Relaxed structures: Al0.75Ga0.25As0.6875Sb0.3125/In0.625Ga0.375As on InP(110)

Each layer is strained to the substrate's lattice, and an alloy is one quasirandom cell.

A superlattice of the two layers (Al24As54Ga20In20Sb10), relaxed in r2SCAN:
128
Lattice="8.3226 0 0 0 11.77 0 0 0 33.1727" pbc="T T T"
Al 4.273 11.693 0.918
Al 4.161 5.942 0.997
Al 0 5.973 0.989
Sb 2.063 10.249 0.958
As 6.269 10.237 0.976
Al 8.223 0.021 1.075
As 2.067 4.602 1.095
As 6.255 4.605 1.083
Sb 4.174 1.608 2.969
As 8.304 1.616 3.002
Al 1.974 3.096 3.037
Al 6.343 3.116 3.042
As 4.181 7.341 3.023
Al 6.246 8.763 2.968
As 8.304 7.34 3.058
Al 2.079 8.673 3.051
Ga 4.18 5.815 4.992
Ga 8.316 0.259 5.07
As 2.05 4.457 5.105
As 6.272 4.452 5.103
Ga 8.301 5.904 5.103
Sb 2.045 10.392 5.061
Sb 6.274 10.388 5.068
Al 4.163 0.175 5.179
As 8.308 1.624 7.147
Al 6.251 3.039 7.143
As 8.295 7.33 7.139
Sb 4.177 7.355 7.122
Al 1.946 8.775 7.117
As 4.178 1.633 7.156
Al 2.072 3.023 7.154
Ga 6.352 8.861 7.19
Al 4.271 0.04 9.059
Al 8.232 0.147 9.161
As 2.046 4.488 9.159
As 6.275 4.484 9.166
Al 8.318 5.906 9.155
Sb 2.056 10.359 9.192
As 6.285 10.351 9.166
Al 4.164 5.808 9.256
Al 6.249 8.786 11.115
Sb 4.176 1.609 11.184
As 8.301 1.617 11.158
Al 1.968 3.078 11.174
Al 6.349 3.106 11.205
As 4.184 7.336 11.197
As 8.305 7.344 11.177
Al 2.081 8.691 11.238
Ga 8.319 0.221 13.195
As 2.051 4.493 13.21
As 6.274 4.492 13.242
Ga 4.173 5.843 13.184
Ga 8.314 5.938 13.243
Sb 2.044 10.352 13.305
Sb 6.27 10.353 13.257
Al 4.158 0.128 13.352
As 0.002 1.672 15.196
Al 2.092 3.026 15.223
Al 6.23 3.015 15.239
As 4.158 1.642 15.264
As 8.319 7.363 15.273
Sb 4.157 7.321 15.362
Al 1.965 8.805 15.422
Ga 6.332 8.796 15.366
In 8.322 0.056 17.305
As 2.165 4.319 17.311
As 6.157 4.314 17.32
As 6.266 10.216 17.348
In 4.163 0.007 17.358
In 8.32 5.802 17.402
As 2.057 10.222 17.384
Ga 4.164 5.735 17.459
As -0.001 1.415 19.539
In 2.116 2.927 19.547
As 4.162 7.115 19.512
In 6.204 8.746 19.531
In 6.207 2.925 19.552
As -0.001 7.236 19.597
In 2.119 8.744 19.55
As 4.162 1.294 19.664
As 2.082 4.562 21.614
As 6.241 4.562 21.614
Ga -0.001 5.913 21.65
Ga 4.162 5.907 21.661
As 2.189 10.192 21.732
As 6.135 10.188 21.728
In 0 11.647 21.658
Ga 4.163 11.648 21.68
As 4.162 1.347 23.629
As 0 7.39 23.631
As -0.001 1.46 23.726
In 2.117 2.957 23.678
In 6.206 2.957 23.673
As 4.162 7.288 23.741
Ga 2.115 8.715 23.696
Ga 6.209 8.718 23.705
As 2.077 10.099 25.719
As 6.246 10.092 25.744
As 2.187 4.428 25.831
As 6.136 4.428 25.823
In 0 5.882 25.813
Ga 4.162 5.865 25.806
In -0.001 11.672 25.813
In 4.162 11.661 25.812
As 4.16 7.123 27.933
In 2.117 8.729 27.941
As 0.004 1.412 27.963
In 2.121 2.946 28.002
In 6.204 2.934 27.983
In 6.209 8.722 27.979
As 4.16 1.291 28.057
As 0.005 7.225 28.072
As 2.084 4.524 30.112
As 6.241 4.53 30.068
Ga 4.168 5.885 30.069
Ga 8.318 5.884 30.113
As 2.181 10.223 30.085
As 6.146 10.227 30.131
In 0.002 11.691 30.118
Ga 4.164 11.681 30.098
Ga 2.094 8.711 32.014
As 4.183 1.34 32.098
As 4.176 7.328 32.099
As 8.312 7.36 32.097
Ga 6.233 8.778 32.116
In 2.101 2.945 32.213
In 6.223 2.985 32.171
As 8.302 1.423 32.261
